Relaxed structures from a DFT study of B on C's site at the Si core of the basal 90° Shockley partial in SiC (P63mc)

They can include metastable forms and reference structures, such as a clean host or a free molecule. Learned potentials proposed many of the starting structures, and made any amorphous part.

The defect in the dipole's cell (BC447Si448, charge +2, net moment 1 μB), relaxed in r2SCAN:
896
Lattice="19.5527 -20.1928 -1.5565 17.7566 20.1928 1.5522 0 0 12.3107" pbc="T T T"
C 8.891 -5.497 -0.064
C 17.558 -17.969 -0.004
Si 19.359 -17.343 -0.002
C 19.442 -15.452 -0.006
Si 15.933 -14.793 -0.004
Si 21.236 -14.826 -0.008
C 15.964 -12.906 -0.007
C 21.277 -12.923 -0.012
Si 14.204 -12.269 -0.008
Si 19.508 -12.289 -0.01
Si 24.85 -12.317 -0.02
C 14.203 -10.399 -0.011
C 19.519 -10.397 -0.011
C 24.864 -10.404 -0.015
Si 12.43 -9.782 -0.014
Si 17.742 -9.766 -0.011
Si 23.084 -9.761 -0.013
Si 28.433 -9.777 -0.016
C 12.414 -7.911 -0.02
C 17.724 -7.873 -0.012
C 23.08 -7.847 -0.013
C 28.445 -7.846 -0.01
Si 8.884 -7.343 -0.036
Si 14.174 -7.279 -0.013
Si 19.493 -7.242 -0.012
Si 24.862 -7.208 -0.013
Si 30.241 -7.236 -0.01
C 14.135 -5.403 -0.011
C 19.445 -5.35 -0.013
C 24.841 -5.29 -0.012
C 30.273 -5.324 -0.006
Si 10.647 -4.882 -0.02
Si 5.408 -4.807 -0.02
Si 15.88 -4.747 -0.01
Si 21.21 -4.708 -0.016
Si 32.09 -4.716 -0.002
Si 26.632 -4.635 0.02
C 10.656 -3.053 -0.01
C 5.488 -2.922 -0.017
C 15.782 -2.856 -0.004
C 21.103 -2.81 -0.022
C 32.175 -2.805 0.002
Si 13.994 -2.253 0
Si 3.787 -2.236 0.014
Si 19.277 -2.199 -0.014
Si 30.396 -2.165 -0.004
Si 24.693 -2.127 -0.015
C 13.792 -0.366 0.024
C 19.076 -0.313 -0.013
C 30.639 -0.259 -0.015
C 35.986 -0.307 0.009
C 26.606 -2.685 0.06
C 4.048 -0.344 0.076
Si 5.929 0.244 0.126
Si 11.995 0.228 0.069
Si 27.234 0.599 0.425
Si 9.407 0.204 1.201
C 8.072 -3.023 1.362
Si 25.107 0.554 1.399
C 8.967 2.094 1.413
C 20.217 -17.981 1.54
Si 22.032 -17.363 1.541
C 22.11 -15.468 1.532
C 16.795 -15.434 1.535
Si 23.914 -14.854 1.523
Si 18.579 -14.808 1.533
C 13.321 -12.881 1.532
C 18.617 -12.914 1.53
C 23.948 -12.943 1.522
Si 16.854 -12.28 1.53
Si 22.175 -12.298 1.526
C 11.549 -10.402 1.527
C 16.858 -10.398 1.528
C 22.19 -10.397 1.526
C 27.539 -10.417 1.522
Si 9.773 -9.793 1.522
Si 15.085 -9.772 1.527
Si 20.409 -9.763 1.527
Si 25.76 -9.764 1.524
C 9.766 -7.933 1.51
C 15.066 -7.891 1.525
C 20.395 -7.862 1.527
C 25.764 -7.838 1.526
Si 11.532 -7.317 1.525
Si 16.828 -7.255 1.527
Si 22.172 -7.228 1.526
Si 27.551 -7.205 1.531
C 11.512 -5.459 1.528
C 6.256 -5.449 1.516
C 16.78 -5.37 1.528
C 22.13 -5.328 1.524
C 27.562 -5.279 1.542
Si 8.03 -4.87 1.457
Si 13.246 -4.784 1.528
Si 18.534 -4.726 1.527
Si 23.904 -4.679 1.522
Si 29.387 -4.683 1.537
C 2.884 -2.869 1.545
C 13.173 -2.894 1.539
C 18.425 -2.832 1.526
C 23.807 -2.773 1.512
C 29.457 -2.776 1.546
Si 6.372 -2.355 1.528
Si 11.399 -2.309 1.525
Si 16.618 -2.217 1.536
Si 21.96 -2.177 1.516
Si 33.118 -2.191 1.544
C 21.738 -0.29 1.504
C 33.329 -0.29 1.534
Si 19.914 0.331 1.524
Si 35.15 0.335 1.544
C 14.388 2.176 1.546
C 19.735 2.222 1.532
C 24.911 2.4 1.542
Si 5.176 2.795 1.547
Si 10.753 2.754 1.514
Si 16.157 2.82 1.54
Si 21.47 2.873 1.529
C 5.242 4.695 1.537
C 10.687 4.656 1.53
C 16.07 4.71 1.538
C 21.398 4.755 1.536
Si 7.052 5.302 1.509
Si 12.469 5.31 1.537
Si 17.837 5.356 1.537
Si 23.14 5.422 1.545
C 7.074 7.224 1.526
C 12.444 7.22 1.539
C 17.799 7.25 1.539
C 23.117 7.295 1.543
C 28.424 7.334 1.545
Si 10.654 7.843 1.537
Si 16.012 7.867 1.541
Si 21.338 7.897 1.54
Si 26.648 7.934 1.546
C 10.659 9.762 1.542
C 16.007 9.762 1.543
C 21.328 9.772 1.54
C 26.643 9.789 1.537
Si 14.23 10.393 1.544
Si 19.556 10.4 1.542
Si 24.866 10.396 1.538
C 14.252 12.302 1.549
C 19.571 12.29 1.545
C 24.866 12.26 1.534
Si 16.041 12.924 1.549
Si 21.346 12.905 1.542
C 21.388 14.785 1.545
Si 27.668 -2.108 1.595
C 11.159 -0.421 1.591
C 1.333 -0.317 1.559
C 16.405 -0.331 1.552
Si 3.146 0.303 1.573
Si 14.578 0.284 1.579
Si 29.933 0.393 1.561
C 3.343 2.193 1.555
C 30.075 2.285 1.568
Si 31.851 2.899 1.555
Si 26.642 3.044 1.596
C 31.912 4.778 1.551
C 26.655 4.881 1.577
Si 28.42 5.479 1.553
C 16.094 14.821 1.554
Si 17.891 15.448 1.553
C 17.998 17.346 1.561
Si 16.25 17.988 1.562
C 6.742 -0.52 1.761
C 28.181 -0.24 1.771
C 8.276 -0.524 2.472
Si 8.809 -2.354 2.905
Si 8.883 -7.33 3.044
C 8.88 -5.473 3.019
Si 10.62 -4.826 3.048
Si 24.697 -2.125 3.031
C 24.434 -0.232 2.981
Si 22.564 0.368 3.034
Si 7.939 2.716 2.972
C 7.95 4.638 3.026
C 17.561 -17.967 3.078
Si 19.359 -17.341 3.078
C 19.442 -15.45 3.073
Si 15.944 -14.781 3.074
Si 21.235 -14.824 3.07
C 15.97 -12.899 3.07
C 21.276 -12.922 3.066
Si 14.206 -12.27 3.071
Si 19.508 -12.288 3.068
Si 24.852 -12.318 3.058
C 14.205 -10.402 3.067
C 19.519 -10.397 3.067
C 24.865 -10.404 3.063
Si 12.433 -9.786 3.065
Si 17.742 -9.766 3.067
Si 23.084 -9.761 3.065
Si 28.433 -9.774 3.063
C 12.42 -7.921 3.059
C 17.723 -7.874 3.066
C 23.079 -7.847 3.065
C 28.444 -7.841 3.072
Si 14.176 -7.279 3.062
Si 19.493 -7.242 3.066
Si 24.861 -7.208 3.064
Si 30.238 -7.225 3.077
C 14.139 -5.404 3.062
C 19.444 -5.351 3.066
C 24.839 -5.29 3.062
C 30.265 -5.302 3.089
Si 5.409 -4.812 3.066
Si 15.88 -4.745 3.067
Si 21.208 -4.709 3.062
Si 32.089 -4.713 3.081
Si 26.628 -4.636 3.068
C 5.493 -2.936 3.075
C 10.577 -2.933 3.055
C 15.78 -2.852 3.073
C 21.1 -2.812 3.057
C 32.176 -2.807 3.091
C 26.585 -2.691 3.067
Si 3.782 -2.246 3.084
Si 13.986 -2.247 3.082
Si 19.276 -2.2 3.064
Si 30.404 -2.145 3.09
C 13.708 -0.366 3.136
C 3.964 -0.348 3.116
C 19.071 -0.314 3.06
C 30.771 -0.257 3.074
C 35.988 -0.305 3.09
Si 5.762 0.241 3.15
Si 0.497 0.321 3.103
Si 17.259 0.312 3.077
Si 32.559 0.369 3.089
C 6.062 2.13 3.07
C 11.665 2.118 3.085
C 17.078 2.203 3.076
C 22.357 2.252 3.07
C 32.694 2.254 3.092
C 27.516 2.394 3.138
Si 13.456 2.779 3.087
Si 18.827 2.845 3.07
Si 24.06 2.95 3.088
Si 34.48 2.873 3.088
Si 29.274 3.009 3.091
C 13.379 4.677 3.078
C 18.743 4.731 3.074
C 24.027 4.815 3.093
C 29.292 4.853 3.088
Si 9.757 5.272 3.064
Si 15.157 5.332 3.079
Si 20.497 5.38 3.075
Si 31.065 5.443 3.087
Si 25.77 5.478 3.103
C 9.756 7.201 3.075
C 15.123 7.235 3.08
C 20.463 7.267 3.078
C 25.764 7.333 3.089
Si 7.976 7.853 3.069
Si 13.333 7.852 3.08
Si 18.681 7.881 3.078
Si 23.988 7.923 3.082
Si 29.309 7.933 3.084
C 13.334 9.759 3.083
C 18.672 9.767 3.081
C 23.981 9.783 3.078
Si 11.555 10.403 3.083
Si 16.898 10.397 3.082
Si 22.208 10.401 3.079
C 11.573 12.326 3.09
C 16.919 12.296 3.086
C 22.216 12.278 3.08
Si 13.37 12.936 3.089
Si 18.699 12.919 3.086
Si 23.99 12.878 3.073
C 13.415 14.84 3.095
C 18.752 14.809 3.09
Si 20.538 15.43 3.087
Si 15.225 15.458 3.094
C 15.325 17.361 3.101
Si 18.907 17.978 3.101
Si 11.825 0.219 3.186
Si 27.806 0.597 3.374
Si 8.339 0.214 4.294
C 8.057 -3.002 4.496
C 8.794 2.08 4.503
C 20.214 -17.98 4.617
Si 22.028 -17.36 4.617
C 22.109 -15.466 4.608
C 16.793 -15.437 4.613
Si 23.913 -14.853 4.599
Si 18.578 -14.809 4.612
C 13.318 -12.886 4.61
C 18.617 -12.915 4.608
C 23.948 -12.942 4.598
Si 16.853 -12.28 4.61
Si 22.174 -12.298 4.604
C 11.549 -10.403 4.603
C 16.858 -10.398 4.608
C 22.189 -10.397 4.604
C 27.537 -10.418 4.598
Si 9.773 -9.795 4.597
Si 15.085 -9.771 4.606
Si 20.409 -9.763 4.606
Si 25.76 -9.763 4.601
C 9.767 -7.936 4.583
C 15.065 -7.889 4.604
C 20.396 -7.86 4.605
C 25.762 -7.836 4.604
Si 11.531 -7.315 4.589
Si 16.827 -7.255 4.605
Si 22.173 -7.226 4.604
Si 27.546 -7.196 4.609
C 6.257 -5.456 4.598
C 11.511 -5.453 4.581
C 16.779 -5.37 4.606
C 22.134 -5.324 4.602
C 27.539 -5.255 4.619
Si 8.021 -4.862 4.556
Si 13.252 -4.795 4.601
Si 18.534 -4.726 4.605
Si 23.91 -4.674 4.599
Si 29.343 -4.632 4.614
C 2.886 -2.863 4.625
C 13.187 -2.916 4.61
C 18.426 -2.832 4.605
C 23.824 -2.763 4.587
C 29.342 -2.647 4.618
Si 11.418 -2.362 4.625
Si 6.376 -2.296 4.611
Si 16.621 -2.217 4.612
Si 21.961 -2.174 4.592
Si 33.127 -2.188 4.623
C 16.421 -0.331 4.617
C 21.718 -0.291 4.568
C 33.348 -0.289 4.632
Si 14.604 0.286 4.636
Si 19.904 0.331 4.593
Si 35.156 0.336 4.633
Si 25.119 0.414 4.567
Si 30.037 0.545 4.559
C 3.356 2.188 4.64
C 14.404 2.178 4.62
C 19.725 2.221 4.608
C 24.956 2.301 4.616
C 30.115 2.38 4.634
Si 10.684 2.681 4.598
Si 5.196 2.78 4.631
Si 16.165 2.823 4.616
Si 21.457 2.874 4.605
Si 31.89 2.941 4.631
C 10.654 4.615 4.609
C 5.249 4.685 4.617
C 16.075 4.712 4.616
C 21.392 4.757 4.613
C 31.926 4.805 4.627
C 26.654 4.857 4.639
Si 7.059 5.289 4.588
Si 12.452 5.29 4.614
Si 17.84 5.357 4.615
Si 23.13 5.435 4.617
Si 28.419 5.467 4.632
C 7.076 7.216 4.604
C 12.435 7.209 4.617
C 17.801 7.251 4.617
C 23.112 7.303 4.619
C 28.422 7.327 4.624
Si 10.651 7.844 4.614
Si 16.013 7.867 4.618
Si 21.334 7.901 4.617
Si 26.648 7.937 4.623
C 10.657 9.763 4.619
C 16.008 9.762 4.621
C 21.326 9.774 4.618
C 26.644 9.789 4.614
Si 14.231 10.396 4.622
Si 19.554 10.401 4.62
Si 24.867 10.399 4.615
C 14.253 12.304 4.626
C 19.57 12.29 4.623
C 24.867 12.265 4.611
Si 16.042 12.925 4.626
Si 21.345 12.904 4.621
C 16.096 14.822 4.631
C 21.387 14.784 4.624
Si 17.892 15.449 4.631
C 17.999 17.349 4.639
Si 16.252 17.989 4.64
Si 27.408 -2.089 4.655
C 6.591 -0.401 4.691
C 1.345 -0.317 4.653
Si 3.172 0.298 4.674
Si 26.653 3.011 4.659
C 11.029 -0.533 4.835
C 26.942 -0.224 4.755
C 9.486 -0.553 5.512
Si 8.976 -2.383 5.97
Si 21.235 -14.826 6.149
C 15.963 -12.908 6.147
C 21.277 -12.924 6.144
Si 14.203 -12.271 6.148
Si 19.508 -12.289 6.147
Si 24.85 -12.316 6.136
C 14.203 -10.401 6.145
C 19.519 -10.397 6.145
C 24.864 -10.403 6.14
Si 12.43 -9.782 6.142
Si 17.742 -9.766 6.146
Si 23.083 -9.761 6.142
Si 28.433 -9.775 6.138
C 12.414 -7.911 6.136
C 17.724 -7.873 6.144
C 23.078 -7.847 6.143
C 28.444 -7.842 6.143
Si 8.884 -7.344 6.12
Si 14.174 -7.278 6.143
Si 19.493 -7.242 6.144
Si 24.86 -7.208 6.143
Si 30.237 -7.225 6.139
C 8.891 -5.497 6.092
C 14.135 -5.403 6.145
C 19.445 -5.349 6.143
C 24.835 -5.288 6.146
C 30.263 -5.301 6.138
Si 10.647 -4.882 6.135
Si 5.408 -4.807 6.135
Si 15.88 -4.747 6.146
Si 21.21 -4.707 6.141
Si 32.085 -4.707 6.149
C 10.656 -3.053 6.145
C 5.488 -2.922 6.138
C 21.104 -2.808 6.137
C 32.161 -2.796 6.149
Si 19.277 -2.198 6.144
Si 30.381 -2.139 6.143
C 19.076 -0.312 6.146
C 24.274 -0.256 6.083
C 30.647 -0.235 6.124
Si 22.505 0.361 6.113
C 11.692 2.119 6.14
C 22.347 2.252 6.138
Si 7.95 2.72 6.091
Si 24.049 2.959 6.134
C 7.954 4.641 6.126
C 24.022 4.821 6.146
Si 9.757 5.276 6.144
Si 7.975 7.854 6.146
C 17.553 -17.969 6.158
Si 19.356 -17.344 6.157
C 19.441 -15.452 6.152
Si 15.931 -14.794 6.151
Si 26.623 -4.637 6.176
C 15.783 -2.856 6.151
C 26.575 -2.689 6.222
Si 13.995 -2.253 6.155
Si 3.787 -2.236 6.17
Si 24.659 -2.126 6.154
C 13.793 -0.366 6.179
C 4.047 -0.344 6.232
C 35.983 -0.305 6.174
Si 11.995 0.228 6.225
Si 0.486 0.322 6.182
Si 17.252 0.312 6.161
Si 32.509 0.371 6.155
C 6.093 2.14 6.186
C 17.075 2.203 6.158
C 32.683 2.253 6.169
C 27.5 2.388 6.202
Si 13.468 2.792 6.15
Si 18.827 2.843 6.152
Si 34.475 2.87 6.17
Si 29.255 2.971 6.184
C 13.384 4.684 6.153
C 18.743 4.73 6.154
C 29.286 4.83 6.171
Si 15.16 5.335 6.153
Si 20.497 5.38 6.154
Si 31.058 5.435 6.167
Si 25.768 5.479 6.165
C 9.757 7.203 6.151
C 15.125 7.236 6.156
C 20.463 7.267 6.156
C 25.764 7.333 6.161
Si 13.334 7.852 6.155
Si 18.681 7.881 6.157
Si 23.987 7.923 6.157
Si 29.309 7.933 6.161
C 13.334 9.758 6.158
C 18.672 9.767 6.159
C 23.981 9.783 6.154
Si 11.556 10.401 6.159
Si 16.898 10.397 6.16
Si 22.208 10.401 6.157
C 11.576 12.321 6.164
C 16.919 12.296 6.164
C 22.216 12.277 6.158
Si 13.371 12.936 6.166
Si 18.7 12.92 6.163
Si 23.99 12.875 6.153
C 13.418 14.84 6.172
C 18.752 14.81 6.168
Si 20.539 15.433 6.166
Si 15.227 15.458 6.171
C 15.329 17.36 6.178
Si 18.909 17.98 6.182
Si 5.929 0.244 6.281
Si 27.17 0.58 6.447
Si 9.407 0.204 7.357
C 8.072 -3.023 7.517
Si 25.077 0.57 7.539
Si 8.03 -4.87 7.612
C 8.967 2.094 7.568
C 20.216 -17.983 7.697
Si 22.031 -17.364 7.697
C 22.11 -15.469 7.688
C 16.786 -15.441 7.691
Si 23.914 -14.855 7.679
Si 18.573 -14.811 7.689
C 13.318 -12.888 7.687
C 18.614 -12.916 7.685
C 23.948 -12.943 7.677
Si 16.85 -12.284 7.686
Si 22.174 -12.299 7.682
C 11.549 -10.404 7.682
C 16.857 -10.401 7.684
C 22.189 -10.397 7.682
C 27.539 -10.417 7.676
Si 9.773 -9.795 7.677
Si 15.084 -9.773 7.683
Si 20.409 -9.764 7.683
Si 25.76 -9.765 7.679
C 9.766 -7.935 7.665
C 15.066 -7.892 7.68
C 20.395 -7.862 7.683
C 25.764 -7.839 7.681
Si 11.532 -7.318 7.68
Si 16.827 -7.255 7.683
Si 22.172 -7.228 7.682
Si 27.551 -7.207 7.686
C 11.512 -5.459 7.683
C 6.257 -5.45 7.672
C 16.779 -5.37 7.684
C 22.13 -5.328 7.681
C 27.562 -5.281 7.694
Si 13.246 -4.784 7.683
Si 18.533 -4.726 7.683
Si 23.903 -4.68 7.685
Si 29.386 -4.683 7.692
C 2.884 -2.869 7.7
C 13.173 -2.894 7.694
C 18.425 -2.832 7.683
C 23.805 -2.773 7.687
C 29.452 -2.772 7.697
Si 6.372 -2.355 7.683
Si 11.399 -2.309 7.68
Si 16.618 -2.217 7.692
Si 21.957 -2.177 7.682
Si 33.109 -2.189 7.697
Si 27.658 -2.128 7.731
C 11.159 -0.421 7.746
C 1.333 -0.318 7.716
C 16.405 -0.331 7.708
C 21.729 -0.289 7.675
C 33.302 -0.287 7.707
Si 3.146 0.302 7.729
Si 14.577 0.284 7.735
Si 19.908 0.332 7.688
Si 35.135 0.335 7.709
Si 29.915 0.401 7.7
C 3.343 2.193 7.712
C 14.388 2.176 7.702
C 19.733 2.222 7.69
C 30.068 2.284 7.713
C 24.899 2.412 7.683
Si 5.176 2.795 7.703
Si 10.754 2.754 7.669
Si 16.157 2.821 7.697
Si 21.467 2.875 7.684
Si 31.846 2.898 7.709
Si 26.628 3.06 7.702
C 5.242 4.695 7.693
C 10.687 4.656 7.685
C 16.07 4.71 7.694
C 21.397 4.756 7.693
C 31.908 4.777 7.705
C 26.651 4.888 7.71
Si 7.052 5.302 7.664
Si 12.469 5.31 7.693
Si 17.837 5.356 7.693
Si 23.139 5.425 7.696
Si 28.419 5.476 7.703
C 7.073 7.224 7.681
C 12.444 7.22 7.695
C 17.799 7.25 7.695
C 23.117 7.297 7.697
C 28.424 7.332 7.7
Si 10.653 7.843 7.692
Si 16.012 7.867 7.696
Si 21.337 7.898 7.695
Si 26.648 7.934 7.7
C 10.658 9.762 7.696
C 16.008 9.762 7.699
C 21.328 9.772 7.696
C 26.644 9.788 7.692
Si 14.23 10.394 7.699
Si 19.556 10.4 7.698
Si 24.866 10.396 7.693
C 14.253 12.303 7.704
C 19.571 12.29 7.701
C 24.866 12.26 7.69
Si 16.041 12.925 7.704
Si 21.346 12.905 7.698
C 16.095 14.822 7.709
C 21.388 14.785 7.7
Si 17.891 15.449 7.709
C 17.997 17.347 7.717
Si 16.25 17.989 7.718
C 28.151 -0.246 7.758
C 6.742 -0.52 7.916
C 8.276 -0.524 8.627
Si 8.809 -2.354 9.061
Si 7.939 2.716 9.127
C 17.551 -17.971 9.232
Si 19.353 -17.344 9.232
C 19.439 -15.452 9.228
Si 15.93 -14.794 9.229
Si 21.233 -14.825 9.225
C 15.964 -12.909 9.226
C 21.275 -12.923 9.221
Si 14.204 -12.274 9.226
Si 19.506 -12.29 9.223
Si 24.852 -12.319 9.213
C 14.205 -10.404 9.222
C 19.518 -10.398 9.222
C 24.866 -10.405 9.218
Si 12.432 -9.787 9.22
Si 17.741 -9.767 9.223
Si 23.084 -9.762 9.22
Si 28.433 -9.776 9.218
C 12.42 -7.922 9.214
C 17.723 -7.875 9.222
C 23.08 -7.848 9.22
C 28.444 -7.845 9.225
Si 8.884 -7.331 9.2
Si 14.176 -7.28 9.217
Si 19.493 -7.243 9.222
Si 24.862 -7.21 9.22
Si 30.24 -7.235 9.226
C 8.88 -5.473 9.175
C 14.138 -5.404 9.218
C 19.443 -5.351 9.222
C 24.843 -5.294 9.219
C 30.272 -5.322 9.233
Si 5.409 -4.813 9.221
Si 10.62 -4.826 9.204
Si 15.879 -4.745 9.223
Si 21.207 -4.71 9.22
Si 32.089 -4.715 9.232
Si 26.635 -4.644 9.225
C 5.494 -2.936 9.23
C 10.577 -2.933 9.21
C 15.778 -2.852 9.229
C 21.097 -2.814 9.217
C 32.174 -2.807 9.24
C 26.614 -2.7 9.227
Si 3.782 -2.246 9.24
Si 13.985 -2.247 9.238
Si 19.274 -2.2 9.223
Si 30.399 -2.161 9.25
Si 24.723 -2.13 9.2
C 19.068 -0.314 9.221
C 35.982 -0.306 9.247
C 24.475 -0.225 9.154
Si 17.258 0.312 9.236
Si 22.567 0.374 9.198
C 6.062 2.13 9.225
C 11.665 2.118 9.24
C 17.078 2.204 9.232
C 22.363 2.256 9.226
C 27.479 2.418 9.235
Si 13.456 2.78 9.242
Si 18.828 2.846 9.228
Si 34.461 2.865 9.248
Si 24.06 2.966 9.233
Si 29.258 2.988 9.238
C 7.95 4.638 9.181
C 13.379 4.677 9.233
C 18.744 4.731 9.231
C 24.028 4.823 9.246
C 29.283 4.836 9.242
Si 9.757 5.272 9.219
Si 15.157 5.332 9.234
Si 20.498 5.381 9.231
Si 31.058 5.433 9.242
C 9.756 7.201 9.229
C 15.123 7.235 9.235
C 20.464 7.267 9.234
C 25.768 7.329 9.244
Si 7.976 7.853 9.224
Si 13.333 7.852 9.236
Si 18.681 7.881 9.234
Si 23.989 7.921 9.237
Si 29.309 7.931 9.239
C 13.334 9.759 9.238
C 18.672 9.767 9.236
C 23.982 9.781 9.233
Si 11.555 10.403 9.235
Si 16.898 10.397 9.238
Si 22.209 10.4 9.235
C 11.572 12.326 9.237
C 16.919 12.296 9.242
C 22.216 12.277 9.236
Si 13.369 12.938 9.241
Si 18.699 12.919 9.241
Si 23.99 12.877 9.229
C 13.413 14.843 9.245
C 18.752 14.809 9.245
Si 20.538 15.43 9.242
Si 15.222 15.46 9.247
C 13.708 -0.366 9.292
C 3.965 -0.349 9.271
C 30.658 -0.253 9.267
Si 5.762 0.241 9.305
Si 11.825 0.219 9.341
Si 0.494 0.32 9.259
Si 32.488 0.359 9.261
Si 27.546 0.613 9.252
C 32.666 2.245 9.251
Si 25.775 5.473 9.255
C 15.319 17.364 9.253
Si 18.907 17.979 9.257
Si 8.339 0.214 10.45
C 9.767 -7.937 10.738
Si 11.531 -7.315 10.744
C 11.511 -5.453 10.736
Si 8.021 -4.862 10.711
C 8.058 -3.002 10.651
C 23.834 -2.764 10.742
Si 21.968 -2.177 10.748
C 21.728 -0.291 10.725
Si 25.159 0.489 10.723
C 8.794 2.08 10.658
Si 7.06 5.288 10.743
C 20.214 -17.981 10.77
Si 22.028 -17.361 10.771
C 22.109 -15.467 10.762
C 16.787 -15.441 10.768
Si 23.913 -14.853 10.754
Si 18.574 -14.812 10.766
C 13.319 -12.887 10.766
C 18.615 -12.917 10.763
C 23.948 -12.942 10.753
Si 16.851 -12.283 10.764
Si 22.174 -12.299 10.758
C 11.549 -10.403 10.759
C 16.857 -10.4 10.762
C 22.19 -10.397 10.759
C 27.538 -10.419 10.754
Si 9.774 -9.796 10.753
Si 15.084 -9.772 10.76
Si 20.409 -9.763 10.76
Si 25.76 -9.765 10.757
C 15.065 -7.89 10.758
C 20.397 -7.86 10.76
C 25.763 -7.839 10.76
Si 16.827 -7.255 10.76
Si 22.174 -7.227 10.759
Si 27.548 -7.201 10.765
C 6.257 -5.456 10.753
C 16.778 -5.37 10.761
C 22.136 -5.324 10.757
C 27.549 -5.265 10.775
Si 13.252 -4.795 10.757
Si 18.532 -4.727 10.76
Si 23.914 -4.676 10.754
Si 29.372 -4.674 10.771
C 2.886 -2.863 10.78
C 13.187 -2.916 10.766
C 18.423 -2.833 10.761
C 29.412 -2.749 10.778
Si 11.418 -2.362 10.78
Si 6.376 -2.296 10.766
Si 16.619 -2.217 10.767
Si 27.551 -2.155 10.806
Si 33.123 -2.191 10.777
C 6.592 -0.401 10.846
C 1.346 -0.318 10.806
C 16.419 -0.331 10.774
C 33.328 -0.293 10.783
Si 3.172 0.298 10.828
Si 14.602 0.286 10.792
Si 19.908 0.331 10.75
Si 35.14 0.332 10.784
Si 29.842 0.474 10.786
C 3.357 2.187 10.795
C 14.403 2.178 10.775
C 19.731 2.222 10.765
C 24.959 2.335 10.771
C 30.044 2.323 10.793
Si 10.684 2.681 10.753
Si 5.196 2.78 10.786
Si 16.165 2.823 10.771
Si 21.464 2.876 10.764
Si 31.839 2.906 10.787
Si 26.67 3.008 10.827
C 10.654 4.615 10.764
C 5.249 4.684 10.772
C 16.075 4.712 10.771
C 21.396 4.757 10.769
C 31.906 4.781 10.783
C 26.662 4.853 10.795
Si 12.452 5.29 10.77
Si 17.84 5.358 10.77
Si 23.135 5.435 10.776
Si 28.424 5.464 10.79
C 7.076 7.216 10.759
C 12.436 7.209 10.772
C 17.801 7.251 10.773
C 23.114 7.303 10.775
C 28.425 7.324 10.779
Si 10.652 7.844 10.769
Si 16.013 7.867 10.773
Si 21.336 7.9 10.773
Si 26.65 7.933 10.779
C 10.658 9.762 10.773
C 16.008 9.762 10.776
C 21.326 9.774 10.773
C 26.644 9.786 10.77
Si 14.23 10.396 10.776
Si 19.555 10.4 10.776
Si 24.867 10.397 10.771
C 14.252 12.304 10.78
C 19.57 12.289 10.779
C 24.868 12.264 10.767
Si 16.041 12.925 10.781
Si 21.345 12.903 10.776
C 16.094 14.823 10.785
C 21.387 14.783 10.779
Si 17.891 15.449 10.785
C 17.997 17.349 10.794
Si 16.248 17.989 10.794
B 27.518 -0.196 10.947
C 11.029 -0.533 10.99
C 9.486 -0.553 11.667
Si 8.976 -2.383 12.125
C 24.334 -0.249 12.217
Si 7.951 2.72 12.246
Si 0.487 0.321 12.332
Si 17.252 0.311 12.315
Si 22.533 0.361 12.258
Si 32.489 0.359 12.306
C 6.093 2.14 12.341
C 11.692 2.119 12.296
C 17.076 2.203 12.312
C 32.667 2.243 12.321
C 22.36 2.251 12.294
Si 13.468 2.792 12.306
Si 18.828 2.843 12.307
Si 34.463 2.865 12.321
Si 24.06 2.964 12.308
C 7.954 4.641 12.281
C 13.383 4.684 12.309
C 18.744 4.73 12.309
C 24.028 4.821 12.308
C 29.288 4.833 12.332
Si 9.757 5.276 12.299
Si 15.16 5.335 12.308
Si 20.498 5.38 12.309
Si 31.057 5.433 12.324
Si 25.777 5.468 12.331
C 9.757 7.203 12.307
C 15.125 7.236 12.311
C 20.464 7.267 12.312
C 25.768 7.326 12.319
Si 7.976 7.853 12.301
Si 13.334 7.851 12.31
Si 18.681 7.881 12.312
Si 23.99 7.92 12.314
Si 29.31 7.932 12.317
C 13.335 9.757 12.313
C 18.672 9.767 12.314
C 23.983 9.781 12.31
Si 11.557 10.399 12.314
Si 16.897 10.397 12.315
Si 22.209 10.399 12.312
C 11.577 12.317 12.319
C 16.918 12.296 12.319
C 22.217 12.276 12.313
Si 13.37 12.934 12.321
Si 18.699 12.92 12.318
Si 23.991 12.874 12.308
C 13.418 14.838 12.326
C 18.751 14.81 12.323
Si 20.538 15.433 12.321
Si 15.226 15.458 12.326
C 15.327 17.36 12.333
Si 18.908 17.979 12.336
C 27.497 2.416 12.403
Si 29.245 2.974 12.355
